Relaxed structures from a DFT study of one Fe atom on free-standing monolayer 1H-MoS2 with O in place of one S of the upper face

They can include metastable forms and reference structures, such as a clean host or a free molecule. Learned potentials proposed many of the starting structures, and made any amorphous part.

A slab (FeMo27OS53), relaxed in r2SCAN+rVV10:
82
Lattice="14.2758 8.2421 0 -14.2758 8.2421 0 0 0 17" pbc="T T F"
Fe -0.013 1.843 6.461
S -0.012 16.304 7.032
S -1.732 2.797 7.21
S 1.706 2.796 7.211
S -11.087 8.225 7.325
S 11.062 8.225 7.325
S -6.366 5.489 7.419
S -3.214 5.508 7.398
S -0.013 5.524 7.358
S 3.188 5.508 7.397
S 6.341 5.489 7.419
S -7.935 8.231 7.408
S -4.777 8.238 7.428
S -1.605 8.241 7.414
S 1.58 8.241 7.414
S 4.751 8.238 7.428
S 7.91 8.232 7.408
S -9.488 10.989 7.391
S -6.348 10.977 7.423
S -3.184 10.97 7.419
S -0.013 10.96 7.409
S 3.159 10.97 7.419
S 6.322 10.977 7.423
S 9.462 10.989 7.391
S -4.781 13.713 7.393
S -1.592 13.681 7.36
S 1.567 13.681 7.361
S 4.755 13.713 7.394
Mo -0.013 3.635 8.832
Mo -12.764 9.112 8.771
Mo 12.739 9.113 8.77
Mo -3.208 3.652 8.932
Mo 3.182 3.652 8.932
Mo -1.604 6.394 8.945
Mo 1.578 6.394 8.945
Mo -9.545 9.151 8.934
Mo 9.52 9.152 8.933
Mo -3.165 14.644 8.906
Mo 3.14 14.644 8.907
Mo -0.013 14.688 8.858
Mo -7.957 6.404 8.967
Mo -4.779 6.402 8.976
Mo 4.754 6.402 8.976
Mo 7.932 6.404 8.967
Mo -6.364 9.149 8.981
Mo -3.185 9.148 8.982
Mo -0.013 9.141 8.973
Mo 3.16 9.148 8.982
Mo 6.338 9.149 8.981
Mo -7.934 11.897 8.973
Mo -4.762 11.898 8.973
Mo -1.589 11.894 8.959
Mo 1.563 11.894 8.959
Mo 4.736 11.898 8.973
Mo 7.908 11.897 8.973
O 14.263 8.245 9.837
S -1.552 2.658 10.376
S 1.527 2.658 10.376
S -11.228 8.251 10.422
S 11.203 8.251 10.421
S -0.013 5.417 10.455
S -6.371 5.488 10.531
S -3.175 5.463 10.509
S 3.15 5.463 10.509
S 6.346 5.488 10.531
S -7.981 8.239 10.519
S -4.776 8.231 10.539
S -1.596 8.209 10.525
S 1.57 8.209 10.525
S 4.751 8.231 10.539
S 7.956 8.239 10.518
S -9.545 10.968 10.506
S -6.351 10.986 10.535
S -3.171 10.992 10.532
S -0.013 10.983 10.525
S 3.145 10.992 10.532
S 6.326 10.985 10.535
S 9.519 10.968 10.506
S -4.73 13.751 10.506
S -1.557 13.788 10.467
S 1.531 13.788 10.467
S 4.704 13.75 10.506

A slab (FeMo27OS53), relaxed in r2SCAN+rVV10:
82
Lattice="14.2758 8.2421 0 -14.2758 8.2421 0 0 0 17" pbc="T T F"
Fe -0.002 12.83 6.495
S -0.002 0.058 7.136
S -0.002 10.86 7.215
S -1.722 13.825 7.159
S 1.718 13.825 7.159
S -1.603 2.767 7.336
S 1.599 2.767 7.336
S -11.079 8.302 7.324
S 11.075 8.302 7.324
S -3.206 10.987 7.335
S 3.202 10.987 7.335
S -4.77 2.775 7.381
S 4.766 2.774 7.381
S -9.473 5.52 7.351
S -6.337 5.514 7.392
S -3.18 5.5 7.387
S -0.002 5.506 7.368
S 3.175 5.5 7.387
S 6.333 5.514 7.392
S 9.469 5.52 7.351
S -4.77 8.249 7.386
S -1.601 8.221 7.369
S 1.597 8.221 7.369
S 4.766 8.249 7.386
S -7.928 8.267 7.385
S 7.923 8.267 7.385
S -6.361 11.003 7.381
S 6.357 11.003 7.381
Mo -0.002 14.741 8.723
Mo -1.524 0.893 8.822
Mo 1.52 0.893 8.822
Mo -1.583 11.937 8.817
Mo 1.578 11.937 8.817
Mo -6.346 3.683 8.947
Mo -3.169 3.661 8.931
Mo -0.002 3.656 8.898
Mo 3.165 3.661 8.931
Mo 6.342 3.683 8.947
Mo -7.929 6.434 8.938
Mo -1.588 6.408 8.936
Mo 1.584 6.408 8.936
Mo 7.925 6.434 8.937
Mo -11.09 6.457 8.872
Mo 11.085 6.457 8.872
Mo -0.002 9.142 8.913
Mo -9.53 9.185 8.927
Mo -6.348 9.178 8.945
Mo -3.173 9.172 8.919
Mo 3.168 9.172 8.919
Mo 6.344 9.178 8.945
Mo 9.525 9.185 8.927
Mo -4.762 11.931 8.911
Mo 4.758 11.931 8.911
Mo -4.755 6.423 8.95
Mo 4.751 6.423 8.95
O -0.002 16.474 9.86
S -1.527 13.811 10.335
S 1.522 13.811 10.335
S -1.552 2.679 10.443
S 1.548 2.679 10.443
S -11.186 8.263 10.435
S 11.181 8.263 10.435
S -3.131 11.044 10.431
S -0.002 11.043 10.379
S 3.127 11.044 10.431
S -4.75 2.758 10.497
S 4.746 2.758 10.497
S -9.548 5.525 10.464
S -6.35 5.516 10.505
S -3.163 5.488 10.499
S -0.002 5.473 10.482
S 3.159 5.488 10.499
S 6.345 5.516 10.505
S 9.543 5.525 10.464
S -7.95 8.266 10.496
S -4.748 8.269 10.496
S -1.587 8.257 10.481
S 1.583 8.257 10.481
S 4.744 8.269 10.496
S 7.945 8.266 10.496
S -6.329 11.018 10.493
S 6.325 11.018 10.493
